Relaxed structures: amorphous SiO2/HfO2 with an oxide layer of 50% Ag and 50% La

Each slab has the added oxide between SiO2 below and HfO2 above. Learned potentials melted, quenched and relaxed it. DFT then relaxed only its middle, for up to 12 steps.

A slab (Ag4Hf24La4O104Si24), relaxed in r2SCAN:
160
Lattice="10.5 0 0 0 10.5 0 0 0 29" pbc="T T F"
O 0.125 0.099 5.218
O 0.422 7.996 5.276
O 2.744 9.601 5.425
O 8.546 9.056 5.522
O 8.246 1.367 5.643
Si 1.164 9.407 5.684
O 7.656 3.997 5.827
O 8.871 6.288 5.785
Si 9.131 0.048 5.925
Si 9.46 7.758 6.005
O 4.395 0.877 6.375
O 6.388 6.367 6.362
O 4.925 8.612 6.44
Si 7.792 2.586 6.632
Si 7.702 5.45 6.561
Si 3.871 9.848 6.61
O 3.899 6.18 7.082
Si 5.206 7.167 7.123
O 3.931 3.467 7.186
O 6.352 2.299 7.286
O 1.158 9.436 7.295
Si 4.771 2.083 7.418
O 9.624 7.905 7.641
O 9.299 10.493 7.554
O 8.867 2.793 7.843
Si 3.706 4.853 8.018
Si 10.282 9.322 8.102
O 7.91 5.144 8.167
O 3.472 9.816 8.198
O 2.251 5.004 8.717
O 5.641 7.363 8.688
O 4.45 1.598 8.931
Si 8.786 3.986 8.954
O 4.883 4.903 9.15
O 10.329 4.386 9.216
Si 4.269 0.067 9.416
O 10.43 9.593 9.694
O 5.69 9.861 9.745
Si 1.268 4.514 9.909
Si 5.309 6.298 9.862
O 8.1 3.48 10.307
Ag 2.113 8.404 10.292
O 2.02 3.209 10.567
O 3.346 0.006 10.743
O 3.967 6.844 10.693
O 9.874 1.592 10.786
O 8.033 10.293 10.758
O 6.52 6.135 10.919
Si 9.643 10.49 10.903
O 1.099 5.529 11.192
Si 6.522 9.917 11.164
Si 8.908 2.722 11.54
O 6.678 8.505 11.946
Si 2.783 3.337 12.005
O 3.824 4.601 12.03
O 5.582 0.378 12.079
O 9.819 3.908 12.181
Si 3.738 6.227 12.235
O 10.282 9.915 12.246
Si 3.948 0.401 12.274
Si 6.548 6.948 12.343
O 3.486 1.972 12.479
O 8.02 2.115 12.687
Si 0.507 4.893 12.655
Ag 1.299 8.526 12.895
O 5.095 6.688 13.01
O 1.703 3.817 13.144
O 2.619 6.842 13.158
O 3.356 9.846 13.285
O 7.606 6.469 13.442
Ag 9.136 9.096 13.747
O 0.073 5.906 13.767
O 5.599 3.395 14.647
La 7.644 3.108 14.779
Ag 2.186 0.188 15.066
Si 7.461 6.69 15.111
O 5.576 9.593 15.249
La 3.559 3.707 15.332
La 4.055 7.889 15.254
O 8.237 8.156 15.347
O 5.965 6.658 15.613
O 8.246 5.46 15.84
La 0.392 6.82 15.92
O 1.919 8.646 16.131
O 7.859 1.223 16.184
O 2.429 2.009 16.151
O 2.451 5.631 16.219
Hf 7.078 9.823 16.317
O 7.119 8.2 17.747
O 6.541 3.599 17.788
O 9.431 6.677 17.823
O 4.006 7.59 17.803
O 1.01 0.209 17.891
O 6.172 0.291 17.88
O 9.012 3.55 17.916
O 3.802 3.696 17.886
O 3.542 0.152 18.025
O 1.225 3.689 17.993
Hf 7.924 5.276 18.027
Hf 2.316 1.871 18.149
Hf 7.591 1.887 18.239
O 1.429 7.087 18.169
Hf 2.303 8.994 18.183
Hf 2.421 5.292 18.278
O 8.54 10.332 18.417
Si 7.63 9.053 19.006
O 6.242 5.681 19.168
Hf 5.15 3.754 19.37
Hf 10.319 0.194 19.515
Hf 4.913 0.283 19.484
Hf 10.324 3.615 19.514
Hf 5.032 7.315 19.456
Hf 10.402 7.022 19.555
O 6.176 1.985 19.726
O 0.835 8.931 19.695
O 0.927 1.881 19.762
O 8.902 1.9 19.904
O 3.658 1.98 19.877
O 0.987 5.315 19.857
O 8.883 5.315 19.915
O 3.783 5.512 19.858
O 6.258 9.082 19.905
O 8.8 8.527 19.993
O 3.645 8.924 19.959
O 4.802 0.146 21.613
O 10.055 0.147 21.624
O 10.054 3.65 21.625
O 4.802 3.653 21.618
O 4.802 7.146 21.615
O 10.055 7.144 21.625
O 2.275 0.146 21.811
O 7.527 0.147 21.814
O 2.273 3.65 21.805
O 7.528 3.648 21.815
O 2.272 7.144 21.811
O 7.526 7.148 21.817
Hf 3.392 1.899 22.093
Hf 8.645 1.897 22.105
Hf 3.393 5.397 22.097
Hf 8.644 5.399 22.108
Hf 3.39 8.895 22.095
Hf 8.642 8.898 22.107
Hf 0.81 0.145 23.206
Hf 6.053 0.146 23.199
Hf 0.81 3.646 23.206
Hf 6.056 3.647 23.202
Hf 0.808 7.144 23.209
Hf 6.052 7.147 23.203
O 1.957 1.899 23.622
O 4.76 1.898 23.567
O 7.201 1.897 23.626
O 10.014 1.897 23.579
O 1.956 5.392 23.629
O 4.758 5.406 23.576
O 7.2 5.396 23.63
O 10.012 5.403 23.585
O 1.958 8.894 23.628
O 4.759 8.899 23.568
O 7.201 8.898 23.631
O 10.015 8.899 23.578

A slab (Ag4Hf24La4O104Si24), relaxed in r2SCAN:
160
Lattice="10.5 0 0 0 10.5 0 0 0 29" pbc="T T F"
O 7.008 1.477 5.288
O 7.602 4.289 5.321
O 7.91 9.407 5.374
O 3.692 1.853 5.489
O 8.846 6.849 5.547
O 3.615 4.779 5.589
O 2.352 7.379 5.664
O 5.194 10.15 5.692
O 0.074 8.82 5.897
Si 6.789 10.482 5.933
O 2.514 9.981 5.99
Si 7.038 2.917 6.058
Si 9.007 8.393 6.099
Si 3.836 0.393 6.242
Si 3.943 3.288 6.243
Si 7.943 5.652 6.194
Si 2.973 6.073 6.411
Si 1.629 8.667 6.385
O 6.534 6.389 6.506
O 5.534 3.272 6.599
O 8.116 2.613 7.224
O 1.665 5.462 7.163
O 4.109 6.675 7.417
O 2.869 3.189 7.473
O 8.678 5.124 7.558
O 6.96 10.434 7.553
O 8.649 8.45 7.698
O 3.984 0.674 7.848
O 0.127 3.354 7.776
Si 5.672 6.67 7.837
Si 1.584 4.051 7.941
O 1.655 8.47 8.011
Si 9.042 3.619 8.072
O 6.181 8.06 8.533
Si 7.398 9.168 8.474
O 5.913 5.393 8.805
Si 4.064 0.537 9.459
O 1.637 4.4 9.508
O 8.758 3.447 9.648
Si 1.906 8.8 9.589
O 2.834 10.078 9.771
O 7.809 9.547 9.974
O 5.45 0.015 10.117
O 3.737 1.914 10.258
Si 5.58 5.122 10.359
O 2.724 7.619 10.376
O 0.534 9.14 10.422
O 6.344 3.761 10.746
O 3.997 4.845 10.666
Si 6.875 0.012 10.935
O 7.53 1.476 10.913
Si 7.783 3.064 10.912
Si 2.418 4.647 10.858
O 6.012 6.4 11.166
Si 3.308 2.055 11.819
O 2.237 3.323 11.793
O 1.731 5.782 11.78
Ag 0.095 3.009 11.946
Si 2.555 7.202 11.959
Si 0.229 8.916 12.014
O 9.649 7.739 12.203
O 8.537 3.514 12.264
O 6.937 9.83 12.379
O 2.559 0.836 12.536
La 7.4 7.402 12.487
O 1.629 8.341 12.662
O 4.43 2.471 12.903
O 3.784 6.818 12.908
O 10.235 10.231 12.864
O 4.772 9.926 13.726
O 6.446 4.786 13.766
La 4.356 4.711 13.927
Si 9.809 0.519 14.218
O 0.036 2.011 14.226
Hf 3.561 0.863 14.319
Ag 10.209 7.106 14.259
O 8.24 0.868 14.396
La 8.163 3.699 14.633
O 7.295 8.321 14.581
Hf 6.468 10.236 14.622
Ag 4.081 7.966 14.824
O 2.508 2.693 15.054
O 5.365 1.43 15.312
O 2.542 9.865 15.261
Si 0.932 2.834 15.4
O 8.379 5.934 15.379
O 0.204 4.284 15.519
O 10.335 10.226 15.576
O 5.209 6.103 15.986
O 0.647 7.214 16.243
Hf 6.914 7.231 16.212
O 5.946 9.25 16.42
Hf 1.786 8.744 16.636
O 0.565 1.962 16.719
Si 10.389 0.536 17.044
Hf 9.85 5.672 17.008
O 8.563 4.177 17.428
La 4.822 2.49 17.466
O 8.515 7.309 17.536
O 3.351 7.838 17.483
O 8.924 0.572 17.614
O 3.212 4.27 17.581
O 3.713 0.421 17.722
O 0.982 10.148 17.928
Hf 4.412 5.869 18.02
Hf 4.804 9.249 18.22
O 5.927 7.339 18.298
O 5.867 4.582 18.434
O 0.65 5.249 18.507
O 6.645 2.069 18.667
O 1.156 2.277 19.249
Hf 7.664 3.951 19.186
O 6.465 9.636 19.236
Hf 7.894 0.646 19.325
Hf 2.43 0.757 19.344
Hf 2.077 4.017 19.3
Hf 7.695 7.764 19.357
Ag 1.182 7.096 19.614
O 3.633 2.362 19.716
O 3.475 5.728 19.774
O 8.438 5.859 19.779
O 8.922 9.291 19.82
O 3.532 9.481 19.815
O 8.823 2.389 19.877
O 2.319 0.62 21.449
O 7.569 0.603 21.448
O 2.32 4.114 21.442
O 7.569 4.104 21.443
O 2.319 7.622 21.446
O 7.569 7.607 21.447
O 4.848 0.611 21.642
O 10.098 0.613 21.645
O 4.848 4.111 21.638
O 10.098 4.111 21.644
O 4.848 7.614 21.64
O 10.096 7.616 21.646
Hf 3.733 2.362 21.927
Hf 8.984 2.361 21.93
Hf 3.736 5.863 21.924
Hf 8.986 5.86 21.929
Hf 3.732 9.364 21.931
Hf 8.982 9.363 21.933
Hf 1.069 0.616 23.036
Hf 6.318 0.606 23.033
Hf 1.074 4.114 23.031
Hf 6.321 4.106 23.028
Hf 1.071 7.617 23.033
Hf 6.319 7.607 23.031
O 2.367 2.369 23.404
O 7.613 2.355 23.401
O 2.369 5.866 23.397
O 7.618 5.851 23.401
O 2.364 9.368 23.406
O 7.613 9.352 23.407
O 5.172 2.36 23.455
O 10.423 2.366 23.46
O 5.176 5.86 23.452
O 10.429 5.865 23.455
O 5.171 9.359 23.459
O 10.421 9.368 23.462

A slab (Ag4Hf24La4O104Si24), relaxed in r2SCAN:
160
Lattice="10.5 0 0 0 10.5 0 0 0 29" pbc="T T F"
O 0.666 5.363 5.177
O 9.705 2.914 5.259
O 2.442 7.147 5.547
O 4.953 0.424 5.618
O 10.183 0.298 5.686
O 7.594 1.298 5.697
O 0.193 8.203 5.783
O 2.316 9.972 5.784
Si 9.18 1.547 6.036
Si 10.303 4.247 5.992
O 4.221 5.457 6.025
Si 0.956 6.766 6
O 5.508 2.968 6.153
O 4.506 8.368 6.245
Si 0.749 9.684 6.249
Si 6.073 1.426 6.3
O 6.653 5.391 6.29
Si 3.874 9.891 6.32
O 9.153 5.271 6.451
Si 3.725 6.947 6.483
Si 5.353 4.503 6.67
O 0.578 3.699 7.314
Si 7.882 5.614 7.296
O 9.308 1.839 7.634
O 0.909 6.389 7.599
O 6.154 0.969 7.865
O 7.91 7.113 7.946
O 0.769 9.697 7.882
O 3.804 10.355 7.884
O 3.369 6.848 8.079
O 5.13 4.514 8.291
Si 10.492 2.656 8.409
O 7.689 4.542 8.517
Si 4.909 0.551 8.834
O 1.204 1.643 8.787
O 4.095 2.107 8.821
Si 2.011 6.292 8.785
Si 1.052 0.084 9.212
Si 6.321 4.701 9.386
Si 7.228 7.549 9.386
O 6.281 8.832 9.406
O 2.085 4.823 9.526
O 9.849 3.253 9.75
O 6.406 6.206 9.979
O 1.637 7.335 9.963
O 10.231 10.427 10.159
Si 4.665 2.525 10.254
O 8.6 7.732 10.28
O 2.28 10.233 10.291
O 5.989 3.482 10.415
O 5.153 0.887 10.47
Si 2.247 4.296 11.069
O 3.542 3.305 11.197
Si 9.915 3.207 11.357
Ag 6.205 9.389 11.469
Si 1.603 7.134 11.556
Si 9.941 0.154 11.73
O 1.016 3.412 11.69
Si 9.049 7.812 11.81
O 9.458 1.712 11.944
O 9.017 4.386 11.93
O 2.289 5.7 11.941
Si 2.313 9.98 11.899
O 0.086 7.298 12.06
O 2.414 8.382 12.249
O 9.014 9.423 12.235
O 0.892 0.053 12.524
O 8.123 6.819 12.658
O 3.358 0.273 12.853
Si 8.195 5.239 13.098
O 6.734 4.59 13.213
O 5.999 10.46 13.289
Ag 4.82 3.978 13.69
Ag 7.58 1.377 13.81
Si 4.587 10.472 14.002
O 8.971 5.095 14.478
O 4.18 8.965 14.539
La 1.763 1.684 14.66
O 3.08 3.547 14.753
O 9.145 0.129 14.898
O 4.437 1.013 15.217
Ag 7.068 3.767 15.265
O 7.161 7.941 15.272
La 1.79 8.186 15.345
O 10.405 2.707 15.429
O 1.767 5.967 15.579
O 10.122 7.687 15.615
Hf 5.35 8.045 15.864
O 4.428 6.385 16.03
Hf 8.681 8.948 15.993
O 1.638 10.493 16.185
Hf 3.214 4.766 16.272
La 10.211 5.198 16.339
Hf 9.172 1.514 16.427
O 7.6 2.707 16.986
O 7.389 10.447 16.98
La 5.648 1.317 17.404
O 9.795 10.265 17.394
O 4.722 3.894 17.494
O 1.732 4.145 17.509
O 4.94 9.074 17.491
O 1.621 8.279 17.738
O 8.364 8.118 18.001
O 10.096 2.223 18.144
O 8.51 5.064 18.135
Hf 1.186 10.217 18.168
O 2.224 1.297 18.725
Hf 8.35 10.041 18.987
Hf 8.454 3.169 19.127
O 3.579 6.502 19.053
O 6.183 6.565 19.13
O 7.562 1.343 19.166
Hf 1.43 3.04 19.176
Hf 4.919 4.856 19.2
Hf 8.411 6.641 19.287
O 10.415 6.64 19.345
Hf 4.94 8.184 19.288
Hf 1.761 7.321 19.46
O 3.152 4.008 19.834
O 6.661 4.012 19.802
O 3.067 9.041 19.775
O 6.617 9.274 19.794
O 10.256 9.663 19.751
O 10.201 3.934 19.89
O 1.427 2.715 21.43
O 4.93 2.713 21.425
O 8.428 2.717 21.425
O 1.435 7.966 21.412
O 4.93 7.964 21.423
O 8.429 7.966 21.416
O 1.435 5.24 21.614
O 4.933 5.24 21.615
O 8.433 5.244 21.613
O 1.433 10.495 21.609
O 4.934 10.491 21.622
O 8.431 10.494 21.616
Hf 3.183 4.125 21.909
Hf 6.683 4.126 21.904
Hf 10.181 4.128 21.909
Hf 3.182 9.377 21.901
Hf 6.683 9.378 21.906
Hf 10.182 9.381 21.895
Hf 1.431 1.46 23.01
Hf 4.933 1.463 23.01
Hf 8.432 1.465 23.009
Hf 1.435 6.717 22.998
Hf 4.934 6.711 23.005
Hf 8.434 6.716 23.001
O 3.179 0.315 23.429
O 6.685 0.315 23.437
O 10.184 0.317 23.426
O 3.182 2.757 23.385
O 6.68 2.757 23.38
O 10.176 2.761 23.387
O 3.185 5.567 23.43
O 6.683 5.565 23.429
O 10.184 5.572 23.428
O 3.177 8.009 23.375
O 6.686 8.006 23.378
O 10.184 8.012 23.366

A slab (Ag4Hf24La4O104Si24), relaxed in r2SCAN:
160
Lattice="10.5 0 0 0 10.5 0 0 0 29" pbc="T T F"
O 9.567 7.525 5.04
O 6.724 8.22 5.019
O 1.742 6.793 5.496
O 4.538 7.1 5.54
Si 8.147 7.855 5.808
Si 0.199 6.823 6.018
Si 5.357 8.448 5.957
O 7.968 3.675 6.188
O 10.166 5.298 6.268
Si 3.17 6.574 6.268
O 4.016 9.436 6.299
O 6.979 1.038 6.481
O 5.403 3.307 6.468
O 3.407 5.007 6.519
O 8.493 9.266 6.59
O 7.877 6.436 6.652
Si 6.842 2.643 6.816
Si 8.683 5.002 6.874
O 6.141 8.973 7.314
Si 7.304 10.127 7.301
Si 4.506 4.257 7.435
O 0.11 7.643 7.42
O 3.148 7.397 7.673
Si 3.329 9.028 7.747
O 1.824 9.548 7.997
O 5.345 5.358 8.348
O 6.963 2.756 8.426
O 3.683 3.305 8.446
O 8.854 4.557 8.447
Si 0.592 8.653 8.584
O 7.638 0.006 8.828
Ag 4.085 1.285 8.971
O 9.391 1.949 9.074
O 4.172 9.455 9.063
O 10.077 9.801 9.067
Si 8.347 3.209 9.202
Si 9.041 0.407 9.574
Ag 1.894 3.434 9.671
O 0.846 7.746 9.878
Si 5.323 5.702 9.962
O 4.453 7.058 10.093
O 6.837 5.914 10.529
Si 4.372 8.598 10.499
O 8.183 3.702 10.725
O 9.576 5.998 10.691
O 4.536 4.587 10.823
Si 10.352 7.367 11.111
O 8.979 0.437 11.17
Si 8.188 5.281 11.189
O 5.737 9.024 11.206
O 9.159 8.397 11.436
O 3.147 8.969 11.472
O 2.438 3.302 11.86
Si 3.811 4.202 12.239
O 2.374 0.806 12.299
Si 8.895 9.767 12.324
O 0.905 7.312 12.358
O 8.263 5.38 12.796
O 3.083 5.582 12.793
Si 5.925 9.187 12.838
Si 3.031 9.909 12.826
Si 1.81 2.196 12.93
O 7.39 9.852 12.897
O 0.183 2.295 12.951
O 4.757 3.404 13.201
O 0.448 5.025 13.155
O 4.634 10.197 13.242
Si 1.632 6.128 13.251
O 9.974 9.737 13.486
O 5.908 7.879 13.74
Si 9.496 5.333 13.878
O 2.146 9.294 13.975
O 8.263 1.623 14.107
Si 9.648 2.411 14.219
O 2.38 2.445 14.411
O 9.329 3.957 14.711
O 1.745 6.706 14.745
O 9.534 6.721 14.723
Hf 0.447 8.483 14.791
La 5.132 1.89 15.002
O 10.315 1.674 15.524
O 6.594 10.24 15.63
La 6.613 8.018 15.883
Hf 8.227 0.749 16.006
O 9.298 9.344 16.105
O 4.95 3.863 16.158
O 3.305 0.629 16.329
Hf 1.737 1.853 16.314
La 3.363 5.624 16.42
O 4.359 7.977 16.424
O 7.117 2.358 16.495
O 1.282 8.858 16.554
Ag 10.193 5.863 16.946
O 1.977 3.553 17.231
Hf 3.457 9.365 17.52
Hf 6.444 3.929 17.57
O 7.938 5.61 17.557
O 0.889 0.951 17.842
Hf 10.336 9.615 17.875
O 8.778 0.622 18.046
O 5.204 5.647 17.977
O 1.645 5.852 18.061
O 4.953 10.387 18.281
O 9.652 7.915 18.855
O 1.744 9.489 18.897
O 5.603 2.884 18.963
O 3.827 7.844 19.127
O 8.234 3.547 19.182
Hf 1.647 4.034 19.233
Hf 8.582 5.508 19.437
O 2.902 2.498 19.532
Hf 5.026 1.193 19.747
O 0.219 2.634 19.735
Ag 7.92 9.008 19.697
Hf 1.609 0.946 19.814
Hf 8.834 1.695 19.78
Hf 4.827 6.316 19.766
La 1.453 7.389 19.788
O 10.48 5.302 20.223
O 10.216 0.127 20.294
O 6.934 0.476 20.282
O 3.174 5.293 20.262
O 6.79 5.714 20.283
O 3.38 0.151 20.446
O 1.574 1.411 21.971
O 5.085 1.412 21.968
O 8.579 1.417 21.968
O 1.582 6.66 21.963
O 5.077 6.662 21.966
O 8.578 6.665 21.963
O 1.58 4.131 22.159
O 5.078 4.133 22.156
O 8.579 4.138 22.163
O 1.577 9.383 22.161
O 5.078 9.384 22.165
O 8.578 9.388 22.16
Hf 3.329 5.249 22.447
Hf 10.33 5.249 22.446
Hf 6.828 5.251 22.446
Hf 6.828 0.003 22.453
Hf 10.328 0.003 22.452
Hf 3.328 10.497 22.451
Hf 1.577 7.91 23.549
Hf 8.577 7.915 23.548
Hf 1.578 2.664 23.554
Hf 5.079 2.665 23.55
Hf 8.578 2.665 23.555
Hf 5.077 7.912 23.552
O 3.33 1.368 23.921
O 6.832 1.37 23.928
O 10.325 1.369 23.929
O 3.328 6.616 23.921
O 6.827 6.619 23.92
O 10.33 6.619 23.918
O 3.329 3.81 23.977
O 6.826 3.813 23.975
O 10.329 3.812 23.978
O 3.325 9.059 23.98
O 6.828 9.061 23.978
O 10.326 9.06 23.976

A slab (Ag4Hf24La4O104Si24), relaxed in r2SCAN:
160
Lattice="10.5 0 0 0 10.5 0 0 0 29" pbc="T T F"
O 8.241 4.316 5.173
O 5.349 4.508 5.305
O 0.232 5.026 5.292
O 10.277 2.437 5.694
O 2.716 5.594 5.706
O 0.695 7.567 5.762
Si 9.689 3.949 5.878
O 0.072 10.287 5.941
Si 6.854 4.629 5.987
O 8.18 1.117 6.135
Si 1.188 6.043 6.11
O 2.595 9.152 6.121
Si 3.985 4.705 6.231
O 5.634 1.477 6.354
Si 0.996 9.025 6.429
Si 9.772 1.103 6.493
O 3.477 3.138 6.469
O 6.851 6.189 6.497
O 5.046 8.304 6.934
Si 7.044 1.832 7.049
O 6.988 3.467 7.139
Si 4.295 1.884 7.167
Si 3.743 9.258 7.27
Si 5.669 6.847 7.437
O 3.729 0.395 7.484
O 9.613 4.097 7.505
O 4.532 5.652 7.481
O 0.929 5.877 7.721
O 0.747 9.041 8.04
O 9.845 1.242 8.144
O 7.288 1.22 8.545
Si 10.188 5.199 8.544
O 4.702 2.615 8.551
O 3.22 8.6 8.664
O 8.946 6.193 8.828
O 6.398 7.083 8.862
Si 1.722 8.704 9.289
Si 8.683 1.274 9.351
Si 7.707 6.643 9.743
O 1.451 7.228 9.887
O 0.307 4.89 10.04
Si 4.631 2.635 10.16
O 8.7 2.73 10.186
O 8.733 0.056 10.424
O 1.689 9.813 10.421
O 3.481 3.64 10.649
O 7.455 5.285 10.635
O 8.114 7.942 10.578
O 6.092 3.145 10.68
O 4.349 1.156 10.785
Si 7.567 3.685 10.97
Si 0.956 6.193 11.005
Si 8.17 9.326 11.426
La 1.345 3.139 11.588
Ag 3.037 8.621 11.682
O 6.63 9.63 11.845
O 2.115 5.471 11.852
O 10.406 6.829 11.982
Ag 0.495 9.955 12.22
O 2.244 1.127 12.436
Si 3.873 1.186 12.364
O 4.799 7.702 12.546
O 7.894 3.567 12.555
La 4.347 5.106 12.705
O 9.077 9.196 12.748
Si 5.524 9.101 12.914
O 4.345 2.606 12.967
O 4.456 10.342 13.076
O 0.977 3.563 13.712
Si 7.73 4.423 13.965
O 8.672 5.681 13.966
La 10.099 7.258 14.166
Ag 6 2.257 14.336
O 6.202 4.875 14.264
Ag 1.248 0.941 14.397
O 6.184 8.975 14.388
O 3.553 4.998 14.866
O 8.042 3.274 15.158
Hf 1.917 3.967 15.341
O 8.025 0.041 15.361
O 2.964 2.177 15.468
Si 6.527 9.934 15.64
O 1.064 5.899 15.807
O 5.57 0.714 15.871
O 10.476 1.011 16.14
O 10.046 8.915 16.198
Si 9.342 10.387 16.252
Si 8.277 3.72 16.716
O 9.094 5.058 16.663
La 5.189 5.287 16.669
Hf 4.051 1.616 16.941
O 6.491 8.986 16.927
O 0.957 3.572 17.159
O 6.912 3.859 17.611
Hf 0.309 5.568 17.572
O 4.08 3.484 17.711
O 8.981 2.697 17.785
O 3.907 6.953 17.84
O 8.932 10.419 17.88
O 2.375 1.473 18.009
O 4.172 10.193 17.981
Hf 0.296 1.745 18.222
O 9.308 6.986 18.155
O 1.319 7.478 18.341
Hf 10.32 8.714 18.292
O 6.374 6.613 18.385
Hf 5.213 8.425 18.352
O 0.911 10.265 19.005
O 1.555 5.123 19.18
O 6.589 1.543 19.368
Hf 2.771 3.402 19.442
Hf 2.848 0.028 19.502
Hf 7.797 3.129 19.492
Hf 2.797 6.683 19.51
Hf 7.896 6.924 19.537
Hf 7.737 10.483 19.624
O 6.595 8.818 19.748
O 1.022 2.565 19.78
O 8.605 5.048 19.948
O 9.094 1.605 20.026
O 3.713 8.61 19.986
O 9.158 8.72 20.016
O 3.808 1.683 20.101
O 3.933 5.09 20.07
O 2.65 3.4 21.685
O 7.899 3.394 21.686
O 2.649 6.895 21.685
O 7.898 6.898 21.685
O 2.648 10.394 21.684
O 7.898 10.396 21.686
O 5.178 3.395 21.883
O 10.429 3.395 21.881
O 5.177 6.897 21.88
O 10.427 6.891 21.882
O 5.178 10.396 21.882
O 10.425 10.394 21.882
Hf 4.066 1.645 22.166
Hf 9.314 1.645 22.168
Hf 4.064 5.146 22.168
Hf 9.314 5.143 22.168
Hf 4.064 8.647 22.167
Hf 9.313 8.643 22.167
Hf 1.402 3.395 23.271
Hf 6.651 3.395 23.272
Hf 1.401 6.892 23.271
Hf 6.65 6.896 23.27
Hf 1.4 10.393 23.269
Hf 6.652 10.395 23.273
O 2.698 1.647 23.637
O 7.948 1.648 23.643
O 2.697 5.148 23.643
O 7.945 5.146 23.64
O 2.699 8.645 23.642
O 7.949 8.646 23.643
O 0.257 1.645 23.694
O 5.506 1.645 23.697
O 0.255 5.143 23.698
O 5.504 5.147 23.695
O 0.257 8.643 23.692
O 5.507 8.648 23.694

A slab (Ag4Hf24La4O104Si24), relaxed in r2SCAN:
160
Lattice="10.5 0 0 0 10.5 0 0 0 29" pbc="T T F"
O 6.974 1.133 5.202
O 1.548 0.157 5.426
O 4.211 0.313 5.383
O 9.504 0.503 5.392
O 8.792 3.213 5.392
Si 8.408 1.641 5.791
O 10.424 8.464 5.92
O 9.564 5.928 6.04
Si 5.689 0.572 6.053
Si 2.854 0.858 6.099
Si 0.152 10.073 6.086
O 3.076 2.492 6.174
Si 8.686 4.574 6.337
O 7.142 5.053 6.319
O 6.045 9.573 6.547
Si 9.586 7.378 6.817
O 4.683 4.481 6.936
O 8.088 7.968 6.917
O 5.433 1.809 7.09
Si 4.251 2.934 7.235
O 8.391 1.663 7.426
Si 5.97 5.375 7.383
O 5.741 6.997 7.462
Si 6.633 8.383 7.46
O 2.651 0.529 7.709
O 0.215 10.229 7.721
O 0.504 2.255 7.764
O 9.149 4.119 7.831
Si 9.465 2.589 8.228
Si 1.196 0.878 8.343
O 10.138 7.206 8.351
O 3.826 2.789 8.775
O 6.43 4.784 8.819
O 6.766 9.087 8.902
O 3.26 5.487 9.625
O 9.783 2.583 9.799
Si 0.09 7.784 9.77
Si 3.408 3.862 9.927
O 1.734 7.694 9.888
O 1.037 0.679 9.97
O 9.936 9.219 10.004
O 6.508 0.706 10.373
O 1.949 3.357 10.41
Si 6.284 4.275 10.37
Si 6.343 9.607 10.37
O 7.315 3.062 10.631
Si 2.697 6.627 10.647
O 4.764 3.805 10.827
O 4.79 9.43 10.839
Si 0.412 3.037 10.909
Si 10.328 10.479 10.928
O 10.007 6.903 10.991
O 8.937 0.82 11.231
Si 7.47 1.593 11.307
O 6.667 5.502 11.34
O 10.141 4.38 11.35
O 7.288 8.908 11.49
O 3.764 7.304 11.66
O 1.808 5.821 11.752
Si 0.178 5.761 11.894
O 0.548 2.122 12.209
Si 4.235 8.782 12.229
O 0.28 10.026 12.401
Ag 2.399 0.988 12.654
O 7.247 1.627 12.899
Si 6.597 5.606 12.961
Si 7.088 8.559 13.08
O 3.099 9.474 13.117
O 7.416 6.987 13.318
O 5.464 8.65 13.297
O 10.479 5.922 13.449
O 5.135 5.444 13.58
O 7.519 4.492 13.729
Ag 10.347 8.352 13.693
La 9.518 1.137 13.801
O 7.93 9.552 14.018
La 2.845 5.939 14.318
Ag 5.783 1.11 14.351
O 9.988 3.227 14.76
O 2.638 3.841 14.834
Hf 9.151 5.055 14.793
O 9.359 7.097 15.387
O 1.404 7.643 15.664
La 2.678 9.749 15.726
O 1.181 1.151 15.757
La 5.774 4.301 15.792
O 4.479 0.79 15.932
Hf 1.179 3.182 15.991
Ag 8.824 9.474 16.022
O 4.332 6.042 16.087
O 0.465 5.255 16.172
O 7.93 5.114 16.364
Si 0.157 6.87 16.364
O 10.361 9.837 17.438
O 6.028 2.668 17.506
O 10.27 2.646 17.575
O 2.593 2.768 17.614
O 3.202 8.224 17.566
O 6.459 7.832 17.739
O 9.909 7.168 17.805
Hf 4.423 1.43 17.865
O 2.728 0.181 17.997
Hf 7.885 6.351 18.043
Hf 4.561 6.777 17.964
Hf 0.866 0.968 18.117
O 6.083 5.284 18.194
O 3.587 5.386 18.889
O 5.212 10.457 18.877
O 8.256 9.981 19.139
O 0.858 4.808 19.242
O 8.281 4.81 19.215
Hf 6.506 3.538 19.292
Hf 9.861 3.564 19.344
Hf 9.919 8.807 19.252
Hf 2.563 3.867 19.384
Hf 2.685 8.985 19.369
Hf 6.549 9.104 19.369
O 4.564 2.618 19.696
O 0.924 10.163 19.674
O 1.035 2.257 19.823
O 8.063 2.383 19.804
O 8.133 7.506 19.781
O 1.219 7.697 19.781
O 4.578 7.86 19.8
O 2.843 3.557 21.448
O 2.846 8.804 21.443
O 6.355 8.805 21.445
O 9.849 8.805 21.444
O 6.354 3.555 21.451
O 9.851 3.557 21.451
O 2.845 1.028 21.643
O 6.351 1.027 21.64
O 9.847 1.028 21.645
O 2.849 6.277 21.643
O 6.347 6.275 21.64
O 9.846 6.276 21.644
Hf 1.097 2.144 21.934
Hf 4.598 2.141 21.927
Hf 8.099 2.145 21.932
Hf 1.097 7.391 21.925
Hf 4.599 7.391 21.928
Hf 8.098 7.393 21.926
Hf 2.846 4.805 23.035
Hf 6.347 4.808 23.034
Hf 9.847 4.806 23.037
Hf 2.846 10.052 23.03
Hf 6.35 10.056 23.03
Hf 9.847 10.053 23.031
O 1.099 3.509 23.411
O 4.594 3.51 23.399
O 8.102 3.511 23.409
O 1.1 8.756 23.4
O 4.599 8.759 23.398
O 8.101 8.759 23.401
O 1.096 0.699 23.461
O 4.598 0.701 23.453
O 8.097 0.702 23.459
O 1.096 5.953 23.458
O 4.599 5.953 23.461
O 8.094 5.954 23.458
